Relaxed crystal structures

GaSBr (Pca21), relaxed in HSE06+D3:
{"group": "Pca2_1", "cell": {"a": 6.357, "b": 7.954, "c": 6.024}, "sites": [["Ga", "4a", 0.0826, 0.1216, 0], ["S", "4a", 0.0724, 0.1237, 0.3837], ["Br", "4a", 0.0648, 0.6368, 0.3735]]}

GaTeCl (Pca21), relaxed in HSE06+D3:
{"group": "Pca2_1", "cell": {"a": 6.913, "b": 7.592, "c": 6.657}, "sites": [["Ga", "4a", 0.0879, 0.124, 0], ["Te", "4a", 0.0539, 0.1802, 0.3885], ["Cl", "4a", 0.0746, 0.6576, 0.3676]]}

AlOI (Pca21), relaxed in HSE06+D3:
{"group": "Pca2_1", "cell": {"a": 5.719, "b": 9.189, "c": 4.997}, "sites": [["Al", "4a", 0.0975, 0.0815, 0], ["O", "4a", 0.1282, 0.0293, 0.3448], ["I", "4a", 0.0033, 0.6679, 0.3835]]}

GaOBr (Pca21), relaxed in HSE06+D3:
{"group": "Pca2_1", "cell": {"a": 5.696, "b": 8.701, "c": 5.083}, "sites": [["Ga", "4a", 0.0851, 0.0993, 0], ["O", "4a", 0.1279, 0.0395, 0.3471], ["Br", "4a", 0.008, 0.6582, 0.3907]]}

AlSI (Pca21), relaxed in HSE06+D3:
{"group": "Pca2_1", "cell": {"a": 6.4, "b": 9.157, "c": 5.985}, "sites": [["Al", "4a", 0.0874, 0.1127, 0], ["S", "4a", 0.0757, 0.0935, 0.3804], ["I", "4a", 0.0347, 0.6473, 0.3746]]}

BSI (Pca21), relaxed in r2SCAN+rVV10:
{"group": "Pca2_1", "cell": {"a": 5.74, "b": 8.71, "c": 5.296}, "sites": [["B", "4a", 0.0948, 0.0928, 0], ["S", "4a", 0.0866, 0.0783, 0.3737], ["I", "4a", 0.0106, 0.6712, 0.4029]]}

BSBr (Pca21), relaxed in HSE06+D3:
{"group": "Pca2_1", "cell": {"a": 5.544, "b": 7.892, "c": 5.188}, "sites": [["B", "4a", 0.0903, 0.1029, 0], ["S", "4a", 0.0823, 0.0914, 0.3764], ["Br", "4a", 0.0213, 0.6699, 0.4046]]}

NdSI (Pca21), relaxed in r2SCAN+rVV10:
{"group": "Pca2_1", "cell": {"a": 7.295, "b": 7.133, "c": 7.013}, "sites": [["Nd", "4a", 0.0303, 0.3326, 0.25], ["S", "4a", 0.2511, 0.5502, -0.0042], ["I", "4a", 0.403, 0.098, 0.1755]]}

GaSeI (Pca21), relaxed in r2SCAN+rVV10:
{"group": "Pca2_1", "cell": {"a": 6.696, "b": 8.971, "c": 6.38}, "sites": [["Ga", "4a", 0.0895, 0.1119, 0], ["Se", "4a", 0.0621, 0.1196, 0.3847], ["I", "4a", 0.0456, 0.6441, 0.375]]}

PbICl (P4/nmm), relaxed in r2SCAN+rVV10:
{"group": "P4/nmm", "origin": 2, "cell": {"a": 4.664, "c": 8.372}, "sites": [["Pb", "2c", 0.25, 0.25, 0.2185], ["I", "2c", 0.25, 0.25, 0.6407], ["Cl", "2a", 0.75, 0.25, 0]]}

SnICl (Pca21), relaxed in r2SCAN+rVV10:
{"group": "Pca2_1", "cell": {"a": 6.869, "b": 8.46, "c": 6.721}, "sites": [["Sn", "4a", 0.0651, 0.2916, 0.25], ["Cl", "4a", 0.2446, 0.5017, -0.0453], ["I", "4a", 0.4602, 0.1388, 0.1765]]}

PbIBr (Pca21), relaxed in HSE06+D3:
{"group": "Pca2_1", "cell": {"a": 7.823, "b": 7.309, "c": 7.224}, "sites": [["Pb", "4a", 0.0483, 0.2929, 0.25], ["Br", "4a", 0.2564, 0.5686, -0.0263], ["I", "4a", 0.4048, 0.1085, 0.1519]]}

PbBr2 (Pca21), relaxed in HSE06+D3:
{"group": "Pca2_1", "cell": {"a": 7.567, "b": 7.076, "c": 7.167}, "sites": [["Pb", "4a", 0.0517, 0.2766, 0.25], ["Br", "4a", 0.2551, 0.5692, -0.0226], ["Br", "4a", 0.3939, 0.0964, 0.131]]}
